Relaxed structures from a DFT study of an O vacancy in amorphous InGaZnO4 of low density (4.75 g/cm³)

They can include metastable forms and reference structures, such as a clean host or a free molecule. Learned potentials proposed many of the starting structures, and made any amorphous part.

A periodic cell (Ga24In24O95Zn24, charge +2), relaxed in HSE06:
167
Lattice="13.9184 0 0 0 13.9184 0 0 0 13.9184" pbc="T T T"
Zn 3.826 7.517 0.021
O 4.185 0.635 0.086
O 6.447 2.209 0.129
O 1.999 6.603 0.133
In 13.213 4.29 0.184
O 10.09 12.416 0.188
O 11.78 0.338 0.513
Ga 10.135 10.629 0.495
O 0.816 0.502 0.572
O 13.465 8.809 0.572
O 5.843 11.811 0.638
In 1.403 10.258 0.696
In 6.032 0.156 1.022
O 9.135 2.908 0.996
O 6.641 5.176 1.212
O 10.579 7.051 1.405
In 6.946 10.306 1.399
Ga 13.207 0.997 1.458
O 12.691 2.778 1.509
Zn 7.339 3.41 1.533
In 0.685 7.269 1.589
O 2.655 11.893 1.57
O 13.407 5.667 1.699
Zn 10.321 13.651 1.725
O 4.639 7.625 1.801
O 7.439 8.434 1.969
Zn 12.459 9.589 2.144
O 10.524 9.901 2.135
In 10.755 2.925 2.173
O 7.669 0.256 2.31
O 1.982 8.807 2.339
O 0.107 10.837 2.435
In 6.388 6.659 2.58
Zn 11.843 6.096 2.682
In 9.321 7.96 2.784
Ga 3.899 11.943 2.897
Ga 3.691 8.521 3.019
O 7.954 11.346 2.978
O 5.286 13.099 3.04
O 13.356 0.309 3.143
O 10.335 1.186 3.243
O 10.744 12.406 3.155
O 4.63 10.215 3.323
O 10.928 4.497 3.411
O 13.238 8.257 3.438
In 0.619 12.574 3.425
O 7.442 3.209 3.454
Ga 7.064 12.861 3.511
O 8.306 6.26 3.586
Ga 9.696 11.033 3.748
Zn 0.762 9.503 3.796
In 8.388 1.512 3.951
O 5.559 5.65 4.207
O 10.881 6.981 4.219
O 2.576 12.369 4.234
Ga 9.777 5.486 4.415
O 9.253 9.305 4.378
In 11.758 13.635 4.474
O 3.56 7.88 4.712
Zn 11.942 8.306 4.966
Ga 5.374 9.959 5.045
O 7.679 13.769 5.011
In 7.027 4.44 5.064
O 13.344 12.385 5.115
O 6.421 8.447 5.314
O 1.302 10.06 5.551
O 6.872 10.943 5.642
O 9.985 11.521 5.597
Ga 8.005 9.374 5.697
Ga 2.583 11.479 5.821
O 9.044 4.707 5.859
In 5.172 6.773 5.895
O 10.706 0.467 6.062
O 7.52 2.419 6.095
O 4.012 10.367 6.156
O 12.025 9.566 6.309
Zn 13.436 10.92 6.333
Zn 9.255 13.132 6.307
In 2.695 8.643 6.461
In 6.71 0.706 6.893
O 6.436 5.429 6.859
Ga 10.575 10.454 6.999
O 5.273 13.05 6.965
O 9.045 9.351 7.222
Ga 6.625 11.801 7.283
In 8.767 3.46 7.44
O 4.011 7.412 7.437
O 2.312 12.114 7.504
Zn 11.225 1.09 7.74
O 7.918 13.055 7.656
Zn 3.737 13.246 8.015
O 13.716 11.218 8.2
O 2.045 9.117 8.36
O 10.127 2.421 8.457
O 10.861 11.557 8.486
O 6.647 10.477 8.557
O 6.027 1.349 8.715
Ga 1.49 10.818 8.683
Zn 6.509 5.48 8.759
O 12.519 0.524 8.977
Zn 8.345 9.66 8.961
Zn 12.695 12.54 9.049
O 7.762 3.817 9.211
Zn 3.675 8.291 9.178
O 5.133 4.281 9.526
O 3.587 0.121 9.712
Ga 6.249 2.864 9.707
O 0.733 2.461 10.088
Zn 5.611 0.118 10.16
O 7.223 6.663 10.212
O 4.235 9.881 10.246
Ga 5.875 10.605 10.23
Ga 12.938 1.774 10.262
Zn 9.884 3.021 10.288
Ga 10.599 11.373 10.325
Zn 2.463 1.585 10.358
O 9.577 9.84 10.373
O 9.956 5.094 10.528
O 4.457 7.097 10.453
O 1.682 11.241 10.454
O 11.897 3.214 10.671
O 6.085 12.307 10.84
Zn 2.663 12.82 10.927
In 4.008 5.113 10.994
O 2.057 5.836 10.975
O 12.334 11.787 11.024
Ga 8.465 5.808 11.243
Ga 5.979 7.668 11.238
O 6.877 9.3 11.2
O 5.993 1.833 11.315
O 3.125 3.081 11.411
In 1.141 4.024 11.412
In 11.798 5.186 11.4
O 9.872 12.685 11.403
Zn 0.112 10.919 11.619
O 13.877 8.876 11.733
O 12.947 0.71 11.819
Zn 3.111 10.25 11.767
O 9.022 2.173 11.883
O 1.972 0.418 11.991
In 8.863 9.102 12.139
In 1.274 7.304 12.224
O 13.671 5.409 12.274
O 11.618 7.139 12.379
O 3.656 12.032 12.435
Ga 7.436 1.593 12.539
O 7.726 4.679 12.486
O 8.909 7.109 12.612
In 11.549 13.276 12.577
Zn 5.547 12.284 12.714
Ga 0.512 1.179 12.795
Zn 8.566 12.483 12.817
In 4.522 2.425 12.925
O 4.776 4.492 12.855
Ga 12.454 8.674 12.871
O 5.63 7.123 12.982
O 10.934 9.719 13.036
O 0.566 2.977 13.113
O 2.612 9.005 13.133
O 7.167 13.73 13.055
Zn 9.363 3.602 13.171
O 0.872 11.664 13.253
O 11.001 4.735 13.421
Ga 6.272 5.405 13.393
Ga 10.396 6.536 13.625
O 8.379 10.428 13.689
In 2.488 13.181 13.817

A periodic cell (Ga24In24O95Zn24, charge +2), relaxed in r2SCAN:
167
Lattice="13.9184 0 0 0 13.9184 0 0 0 13.9184" pbc="T T T"
O 6.432 2.084 0.23
In 13.188 4.248 0.185
O 2.065 6.545 0.297
O 13.695 8.555 0.443
O 9.89 12.532 0.382
In 1.287 10.072 0.524
Ga 10.191 10.728 0.546
O 0.516 0.317 0.591
O 5.705 11.715 0.64
O 11.277 0.813 0.922
In 5.987 0.068 1.044
O 9.071 3.003 1.072
O 6.717 5.199 1.093
O 10.52 7.016 1.381
In 6.863 10.255 1.402
Ga 13.048 1.051 1.545
Zn 7.269 3.406 1.59
O 13.335 5.656 1.627
O 12.749 2.863 1.665
O 4.779 7.835 1.652
O 2.485 12.135 1.704
In 0.734 7.192 1.787
O 7.537 8.42 1.856
Zn 9.736 13.751 1.931
In 10.726 2.775 2.199
O 2.085 9.01 2.188
O 10.492 9.996 2.213
O 7.776 0.236 2.332
O 0.023 10.876 2.253
In 6.436 6.7 2.467
Zn 11.753 5.947 2.562
In 9.392 8.009 2.794
Ga 3.756 8.678 2.873
Zn 12.149 11.09 2.85
Ga 3.876 12.053 2.902
O 7.815 11.381 2.977
O 5.262 13.232 2.964
O 10.686 12.408 3.074
In 0.783 12.657 3.138
O 13.343 0.328 3.199
O 4.687 10.357 3.296
O 10.843 4.424 3.409
O 7.239 3.215 3.503
O 10.23 1.225 3.564
O 8.285 6.287 3.574
Zn 0.755 9.596 3.603
Ga 6.999 12.915 3.563
O 13.885 7.858 3.67
Ga 9.498 11.033 3.751
O 5.505 5.704 4.054
O 10.934 6.982 4.109
In 8.269 1.603 4.163
O 2.616 12.517 4.274
Ga 9.774 5.52 4.377
O 9.099 9.296 4.388
O 3.534 7.979 4.534
O 13.095 11.991 4.549
In 11.683 13.655 4.458
Zn 12.342 8.049 4.751
In 6.989 4.603 5.029
Ga 5.349 10.013 5.059
O 7.416 13.839 5.054
O 6.316 8.44 5.297
O 1.286 10.183 5.389
O 10.008 11.528 5.471
In 4.985 6.796 5.726
O 6.878 10.911 5.7
Ga 7.918 9.262 5.779
Ga 2.582 11.541 5.804
O 8.946 4.91 5.864
O 12.117 9.416 5.995
O 7.626 2.43 6.148
O 3.958 10.367 6.147
Zn 13.398 10.908 6.115
O 11.021 0.202 6.311
In 2.518 8.661 6.268
Ga 10.602 10.184 6.629
O 6.222 5.483 6.832
Zn 9.754 12.827 6.946
In 6.809 0.673 6.97
O 5.36 12.986 7.144
O 3.722 7.311 7.245
O 9.082 9.244 7.187
Ga 6.755 11.781 7.341
In 8.884 3.54 7.361
O 2.273 12.184 7.477
Zn 11.458 1.325 7.718
O 8.049 13.05 7.712
O 13.611 11.342 7.936
O 10.684 2.967 8.058
O 10.601 11.366 8.135
Zn 3.77 13.144 8.094
O 1.943 9.167 8.208
Ga 1.336 10.862 8.543
Zn 6.05 5.783 8.702
O 6.989 10.511 8.65
O 6.097 1.346 8.772
Zn 8.98 10.329 8.885
Zn 3.573 8.261 8.962
Zn 12.283 12.314 8.956
O 12.318 0.419 9.132
O 8.215 3.41 9.351
O 5.433 4.216 9.682
O 3.585 0.092 9.77
Ga 6.536 2.797 9.81
Zn 10.126 3.354 9.915
O 4.611 6.864 9.921
Zn 5.642 0.066 10.145
O 4.309 9.709 10.088
O 0.612 2.346 10.206
O 7.24 6.658 10.157
Ga 5.939 10.529 10.152
O 1.706 11.161 10.32
Zn 2.353 1.475 10.37
Ga 12.794 1.681 10.376
O 10.05 5.324 10.389
O 9.616 9.951 10.664
O 12.487 11.457 10.697
O 11.838 3.226 10.775
O 6.019 12.235 10.822
Zn 2.616 12.741 10.883
In 4.078 5.005 11.017
O 2.164 5.765 11.149
Ga 8.463 5.758 11.145
Ga 5.866 7.597 11.056
O 3.134 2.971 11.342
O 6.173 1.733 11.38
In 11.812 5.312 11.415
O 6.648 9.253 11.372
Ga 10.888 11.096 11.382
In 1.164 3.953 11.467
Zn 0.164 10.807 11.513
Zn 3.133 10.129 11.582
O 13.873 8.789 11.665
O 9.937 12.651 11.659
O 1.779 0.303 11.988
O 12.63 0.769 12.03
In 8.572 8.964 12.111
O 7.779 4.487 12.322
O 13.681 5.405 12.28
O 9.25 1.714 12.362
In 1.243 7.245 12.383
O 11.491 7.264 12.415
O 3.592 11.9 12.372
O 8.766 6.991 12.635
Ga 7.481 1.416 12.709
O 5.442 6.865 12.715
Zn 5.458 12.204 12.693
Ga 0.339 1.081 12.835
In 10.769 0.251 12.869
In 4.539 2.262 12.861
O 4.822 4.294 12.863
Ga 12.529 8.674 12.928
Zn 8.463 12.283 12.892
O 2.669 8.871 12.953
O 11.258 10.106 13.051
O 7.085 13.556 13.113
O 0.538 2.89 13.153
Zn 9.376 3.534 13.197
O 0.911 11.563 13.157
Ga 6.321 5.264 13.266
O 10.958 4.734 13.356
Ga 10.303 6.512 13.619
O 8.45 10.357 13.695
In 2.397 13.076 13.741
O 4.143 0.486 13.897
Zn 3.826 7.443 13.9

A periodic cell (Ga24In24O95Zn24, charge +2), relaxed in HSE06:
167
Lattice="13.9184 0 0 0 13.9184 0 0 0 13.9184" pbc="T T T"
O 6.433 2.077 0.22
In 13.204 4.255 0.189
O 2.047 6.558 0.303
O 9.903 12.521 0.4
O 13.673 8.574 0.485
In 1.265 10.062 0.534
O 0.501 0.335 0.577
Ga 10.208 10.723 0.55
O 5.746 11.701 0.627
O 11.277 0.804 0.928
In 5.975 0.066 1.022
O 9.078 3.061 1.108
O 6.672 5.197 1.09
O 10.503 7.01 1.39
In 6.903 10.261 1.391
Ga 13.043 1.058 1.543
O 12.723 2.866 1.646
Zn 7.256 3.415 1.6
O 13.328 5.654 1.628
O 4.766 7.841 1.675
O 2.474 12.196 1.727
In 0.72 7.189 1.788
O 7.526 8.421 1.856
Zn 9.739 13.745 1.941
In 10.721 2.783 2.223
O 2.08 9.015 2.183
O 10.49 10.008 2.226
O 7.763 0.234 2.312
O 0.027 10.891 2.283
In 6.422 6.702 2.452
Zn 11.742 5.94 2.568
In 9.375 7.998 2.795
Ga 3.744 8.691 2.887
Zn 12.147 11.108 2.875
Ga 3.854 12.074 2.926
O 5.252 13.234 2.93
O 7.811 11.386 2.978
O 10.678 12.415 3.11
O 13.344 0.335 3.196
In 0.778 12.667 3.162
O 4.645 10.375 3.331
O 10.847 4.42 3.436
O 7.203 3.207 3.518
Ga 6.983 12.92 3.534
O 10.207 1.238 3.569
O 8.278 6.276 3.552
Zn 0.751 9.581 3.603
O 13.889 7.839 3.674
Ga 9.487 11.021 3.756
O 5.5 5.729 4.045
In 8.24 1.597 4.149
O 10.917 6.981 4.119
O 2.6 12.528 4.298
Ga 9.761 5.52 4.377
O 9.056 9.283 4.371
O 3.514 7.986 4.542
In 11.694 13.675 4.452
O 13.097 12.014 4.565
Zn 12.354 8 4.779
In 6.965 4.616 5.011
O 7.371 13.847 5.024
Ga 5.331 10.01 5.079
O 6.29 8.438 5.327
O 1.282 10.172 5.393
O 9.992 11.478 5.478
In 4.961 6.794 5.721
O 6.863 10.892 5.718
O 8.911 4.908 5.848
Ga 7.903 9.252 5.783
Ga 2.564 11.531 5.811
O 12.115 9.396 5.998
O 7.647 2.391 6.138
Zn 13.389 10.895 6.119
O 3.939 10.362 6.159
O 11.048 0.187 6.305
In 2.511 8.661 6.278
Ga 10.597 10.148 6.634
O 6.187 5.472 6.806
Zn 9.782 12.801 6.936
In 6.814 0.659 6.957
O 3.696 7.297 7.235
O 9.076 9.211 7.184
O 5.37 12.985 7.168
In 8.897 3.512 7.312
Ga 6.765 11.781 7.344
O 2.266 12.181 7.477
Zn 11.504 1.343 7.684
O 8.063 13.049 7.672
O 13.622 11.344 7.937
O 10.712 2.994 7.98
O 10.607 11.34 8.128
Zn 3.754 13.165 8.071
O 1.939 9.164 8.209
Ga 1.339 10.858 8.548
Zn 6.059 5.761 8.69
O 7.003 10.523 8.659
O 6.125 1.331 8.761
Zn 8.993 10.302 8.888
Zn 3.568 8.235 8.964
Zn 12.298 12.313 8.962
O 12.329 0.442 9.122
O 8.235 3.403 9.296
O 5.44 4.188 9.658
O 3.579 0.089 9.761
Ga 6.564 2.787 9.783
Zn 10.169 3.43 9.824
O 4.617 6.835 9.923
Zn 5.64 0.065 10.136
O 4.321 9.669 10.108
Ga 5.938 10.513 10.146
O 0.618 2.359 10.211
O 7.241 6.644 10.156
O 1.713 11.159 10.322
Zn 2.355 1.477 10.372
Ga 12.797 1.704 10.366
O 10.071 5.361 10.389
O 11.856 3.262 10.723
O 9.627 9.959 10.681
O 12.491 11.456 10.705
O 5.988 12.218 10.811
Zn 2.621 12.744 10.893
In 4.08 4.973 10.981
Ga 8.484 5.784 11.149
Ga 5.867 7.581 11.053
O 2.176 5.747 11.152
O 6.194 1.739 11.366
O 3.135 2.965 11.35
In 11.823 5.315 11.423
O 6.661 9.236 11.354
Ga 10.9 11.098 11.4
In 1.169 3.951 11.469
Zn 0.174 10.806 11.517
Zn 3.137 10.129 11.592
O 13.898 8.776 11.702
O 9.965 12.657 11.691
O 1.766 0.297 11.992
O 12.62 0.815 12.029
In 8.567 8.978 12.106
O 7.804 4.526 12.334
O 13.689 5.396 12.277
O 9.252 1.707 12.415
In 1.268 7.23 12.376
O 11.521 7.257 12.435
O 3.58 11.904 12.39
O 8.803 7.022 12.621
Ga 7.48 1.406 12.704
O 5.459 6.879 12.723
Zn 5.452 12.187 12.687
Ga 0.337 1.098 12.828
O 4.846 4.292 12.816
In 10.78 0.264 12.879
In 4.556 2.269 12.852
Ga 12.543 8.669 12.946
Zn 8.482 12.297 12.918
O 2.665 8.861 12.954
O 11.281 10.109 13.062
O 7.081 13.551 13.103
O 0.541 2.903 13.153
Zn 9.374 3.541 13.22
O 0.922 11.551 13.176
O 10.966 4.743 13.348
Ga 6.322 5.274 13.256
Ga 10.318 6.519 13.622
O 8.474 10.349 13.694
In 2.388 13.084 13.748
O 4.143 0.501 13.879
Zn 3.825 7.46 13.916

A periodic cell (Ga24In24O95Zn24, charge +2), relaxed in r2SCAN:
167
Lattice="13.9184 0 0 0 13.9184 0 0 0 13.9184" pbc="T T T"
O 4.179 0.486 0.063
Zn 3.786 7.397 0.089
O 11.743 11.574 0.122
In 13.171 4.178 0.205
O 6.426 2.165 0.276
O 2.018 6.492 0.332
O 0.44 0.261 0.445
O 13.593 8.452 0.427
Ga 10.33 10.457 0.357
O 11.201 0.306 0.479
In 1.128 10.017 0.619
O 5.833 11.775 0.728
In 6.083 0.107 1.047
O 9.107 2.748 1.037
Ga 12.82 0.835 1.277
O 6.688 5.093 1.341
O 10.474 6.86 1.386
In 7.137 10.36 1.384
O 12.554 2.633 1.477
Zn 7.379 3.299 1.727
O 13.379 5.505 1.735
Zn 9.761 0.08 1.788
In 0.682 7.142 1.82
O 4.655 7.693 1.817
O 7.474 8.416 1.915
Zn 12.317 11.878 1.924
O 2.525 12.307 1.882
O 10.164 9.881 2.065
O 7.882 0.149 2.21
In 10.678 2.976 2.269
O 2.001 8.961 2.28
O 0.034 10.941 2.427
Zn 11.816 6.043 2.615
In 6.384 6.706 2.599
In 9.368 7.97 2.768
O 13.076 13.758 2.805
Ga 3.708 8.733 2.928
O 10.668 12.412 2.898
Ga 3.965 12.168 3.025
O 7.882 11.365 3.098
O 5.389 13.309 3.05
O 4.619 10.402 3.339
O 10.417 1.215 3.402
In 0.867 12.66 3.389
O 10.977 4.49 3.54
O 7.73 3.134 3.636
Ga 9.674 10.971 3.591
Ga 7.157 12.988 3.552
O 8.316 6.255 3.74
O 13.748 7.861 3.68
Zn 0.665 9.573 3.707
O 10.951 7.05 4.141
O 5.566 5.642 4.224
O 9.273 9.317 4.405
O 2.738 12.596 4.449
Ga 9.874 5.568 4.513
In 11.641 13.497 4.483
In 8.782 1.653 4.639
O 3.793 8.17 4.684
Zn 12.242 8.239 4.82
In 7.176 4.575 5.027
Ga 5.285 9.867 5.045
O 13.428 12.515 5.073
O 7.717 13.797 5.104
O 6.45 8.405 5.279
O 10.257 11.645 5.418
O 1.378 10.171 5.466
Ga 7.978 9.382 5.648
O 6.811 10.902 5.668
O 9.181 4.69 5.945
In 5.21 6.767 5.92
Ga 2.671 11.55 5.921
O 10.457 0.523 6.018
O 12.143 9.579 6.115
Zn 13.525 10.979 6.218
O 7.641 2.391 6.334
O 4.075 10.415 6.3
In 2.688 8.687 6.419
Zn 9.193 12.926 6.355
Ga 10.684 10.429 6.823
O 6.527 5.432 6.91
In 6.785 0.647 7.069
O 9.094 9.461 7.124
O 5.269 13.054 7.05
Ga 6.518 11.7 7.308
O 3.97 7.387 7.406
In 8.713 3.655 7.65
O 2.321 12.134 7.619
Zn 11.043 1.046 7.742
O 7.912 12.872 7.726
O 13.706 11.173 8.114
Zn 3.788 13.182 8.175
O 2.043 9.093 8.344
O 10.841 11.492 8.39
O 9.985 2.357 8.531
O 6.619 10.412 8.634
Ga 1.46 10.782 8.688
Zn 6.354 5.475 8.821
Zn 8.413 9.791 8.842
O 12.419 0.461 8.889
O 6.117 1.261 8.905
Zn 12.669 12.482 8.959
Zn 3.661 8.279 9.175
O 7.667 3.884 9.403
O 5.034 4.216 9.582
Ga 6.199 2.835 9.842
O 3.697 0.006 9.898
Ga 12.912 1.648 10.212
O 0.74 2.285 10.169
O 4.206 9.921 10.226
O 7.16 6.583 10.273
O 9.513 9.784 10.34
Ga 5.896 10.515 10.336
Ga 10.626 11.248 10.255
Zn 5.693 0.041 10.374
Zn 9.892 2.876 10.381
O 4.445 7.072 10.439
Zn 2.51 1.473 10.453
O 9.912 4.936 10.536
O 1.626 11.151 10.473
O 11.906 3.102 10.642
O 12.346 11.685 10.882
Zn 2.619 12.693 10.978
In 3.998 5.088 11.121
O 2.053 5.771 11.114
O 6.315 12.189 11.061
Ga 8.384 5.612 11.233
Ga 5.947 7.567 11.329
O 5.976 1.803 11.447
In 11.784 5.05 11.395
O 6.786 9.233 11.404
O 3.118 2.997 11.468
In 1.139 3.927 11.454
O 9.874 12.466 11.469
Zn 0.04 10.774 11.6
O 13.809 8.778 11.671
O 12.859 0.588 11.778
Zn 3.05 10.109 11.765
O 9.035 2.073 11.943
O 1.938 0.3 12.04
In 8.814 8.985 12.125
O 13.661 5.297 12.32
O 11.572 6.941 12.296
Zn 8.189 12.318 12.304
In 1.202 7.203 12.418
O 7.678 4.504 12.541
O 3.597 11.889 12.492
O 8.81 6.96 12.59
In 11.571 13.082 12.586
Ga 0.432 1.09 12.73
Ga 7.441 1.603 12.664
Ga 12.434 8.454 12.847
Zn 5.418 12.201 12.849
In 4.474 2.333 13.02
O 4.744 4.392 12.98
O 5.57 6.955 13.041
O 10.768 9.249 12.99
O 2.575 8.841 13.09
O 7.215 13.726 13.106
O 0.553 2.855 13.153
Zn 9.381 3.496 13.231
O 0.908 11.523 13.229
O 10.973 4.613 13.437
Ga 6.276 5.264 13.509
Ga 10.328 6.437 13.577
O 8.528 10.658 13.581
In 2.382 13.08 13.861

A periodic cell (Ga24In24O95Zn24, charge +2), relaxed in HSE06:
167
Lattice="13.9184 0 0 0 13.9184 0 0 0 13.9184" pbc="T T T"
Zn 3.778 7.434 0.081
O 11.701 11.594 0.143
In 13.176 4.181 0.221
O 6.448 2.173 0.258
O 2.006 6.512 0.354
Ga 10.336 10.429 0.382
O 0.441 0.267 0.472
O 11.193 0.302 0.518
O 13.573 8.446 0.457
In 1.106 9.983 0.593
O 5.9 11.814 0.731
In 6.139 0.136 1.063
O 9.099 2.883 1.105
Ga 12.817 0.839 1.293
O 6.64 5.18 1.281
O 10.475 6.859 1.392
In 7.146 10.353 1.355
O 12.538 2.636 1.481
Zn 7.322 3.409 1.676
O 13.374 5.502 1.748
In 0.67 7.136 1.835
O 4.662 7.799 1.783
Zn 9.793 0.035 1.871
O 7.488 8.426 1.88
Zn 12.303 11.852 1.944
O 2.526 12.402 1.905
O 10.202 9.879 2.101
In 10.694 2.963 2.317
O 1.987 8.981 2.258
O 7.882 0.228 2.353
O 0.045 10.967 2.412
Zn 11.801 6.027 2.629
In 6.354 6.759 2.551
In 9.363 7.964 2.759
O 13.08 13.809 2.844
Ga 3.687 8.774 2.925
O 7.908 11.366 3.041
O 10.687 12.407 2.958
O 5.39 13.312 3.044
Ga 3.942 12.207 3.057
O 4.584 10.44 3.371
In 0.862 12.681 3.379
O 10.324 1.248 3.462
O 7.437 3.194 3.6
O 10.956 4.49 3.57
Ga 9.672 10.945 3.632
Ga 7.119 12.909 3.578
O 8.301 6.253 3.709
O 13.762 7.857 3.693
Zn 0.649 9.585 3.682
O 5.521 5.732 4.158
O 10.936 7.051 4.154
In 8.454 1.601 4.321
O 9.187 9.282 4.385
Ga 9.852 5.581 4.518
O 2.714 12.613 4.466
In 11.696 13.497 4.505
O 3.72 8.182 4.663
Zn 12.259 8.189 4.856
In 7.119 4.682 4.996
O 13.452 12.466 5.046
Ga 5.252 9.892 5.073
O 7.701 13.729 5.107
O 6.38 8.419 5.32
O 10.191 11.552 5.437
O 1.35 10.167 5.459
Ga 7.939 9.35 5.666
O 6.799 10.895 5.68
In 5.101 6.784 5.875
Ga 2.624 11.55 5.923
O 9.087 4.775 5.95
O 10.676 0.37 6.1
O 12.12 9.541 6.143
O 7.688 2.299 6.24
Zn 13.493 10.951 6.226
O 4.019 10.41 6.301
In 2.625 8.694 6.404
Zn 9.271 12.971 6.36
O 6.395 5.451 6.842
Ga 10.649 10.378 6.845
In 6.815 0.626 7.058
O 9.064 9.39 7.136
O 5.305 13.041 7.079
Ga 6.577 11.71 7.323
O 3.851 7.356 7.357
In 8.793 3.521 7.524
O 2.308 12.151 7.617
O 7.959 12.885 7.715
Zn 11.187 1.056 7.753
O 13.708 11.18 8.112
Zn 3.787 13.194 8.148
O 2.031 9.112 8.34
O 10.839 11.441 8.408
O 10.096 2.366 8.502
O 6.655 10.453 8.673
Ga 1.456 10.796 8.685
Zn 6.417 5.429 8.759
O 12.509 0.452 8.949
O 6.127 1.237 8.88
Zn 8.412 9.707 8.867
Zn 12.669 12.464 8.986
Zn 3.644 8.262 9.141
O 7.712 3.822 9.245
O 5.098 4.188 9.582
Ga 6.262 2.811 9.798
O 3.694 13.908 9.894
O 0.752 2.295 10.225
O 7.192 6.561 10.24
O 4.239 9.884 10.246
Ga 12.93 1.655 10.264
Zn 9.911 2.918 10.346
Ga 10.623 11.236 10.266
Zn 5.694 0.039 10.357
O 4.476 7.032 10.353
O 9.528 9.764 10.36
Ga 5.91 10.526 10.363
Zn 2.514 1.462 10.463
O 9.937 4.959 10.55
O 1.626 11.153 10.47
O 11.928 3.119 10.646
O 12.337 11.678 10.905
Zn 2.617 12.692 10.992
In 4.028 5.069 11.073
O 6.299 12.199 11.122
O 2.089 5.746 11.151
Ga 8.426 5.657 11.242
Ga 5.954 7.561 11.257
O 6.044 1.788 11.421
In 11.809 5.048 11.403
O 6.819 9.211 11.368
O 3.146 2.972 11.474
In 1.179 3.916 11.504
O 9.875 12.458 11.481
Zn 0.043 10.769 11.597
O 13.83 8.761 11.705
Zn 3.049 10.098 11.749
O 12.839 0.609 11.841
O 9.064 2.126 11.941
O 1.925 0.289 12.066
In 8.83 8.988 12.136
O 13.684 5.284 12.331
O 11.598 6.932 12.298
Zn 8.183 12.309 12.315
In 1.212 7.175 12.424
O 7.7 4.545 12.528
O 3.562 11.866 12.513
O 8.845 6.98 12.596
In 11.549 13.088 12.606
Ga 7.49 1.604 12.657
Ga 0.434 1.097 12.762
O 4.775 4.377 12.922
Ga 12.445 8.441 12.859
Zn 5.354 12.272 12.894
In 4.537 2.32 12.981
O 5.544 6.971 12.968
O 10.78 9.225 13.023
O 2.557 8.827 13.068
O 0.565 2.86 13.191
O 0.897 11.51 13.248
O 7.335 13.757 13.183
Zn 9.397 3.519 13.258
O 11.004 4.625 13.437
Ga 6.271 5.304 13.445
Ga 10.356 6.442 13.581
O 8.544 10.631 13.588
O 4.27 0.433 13.896
In 2.365 13.067 13.866
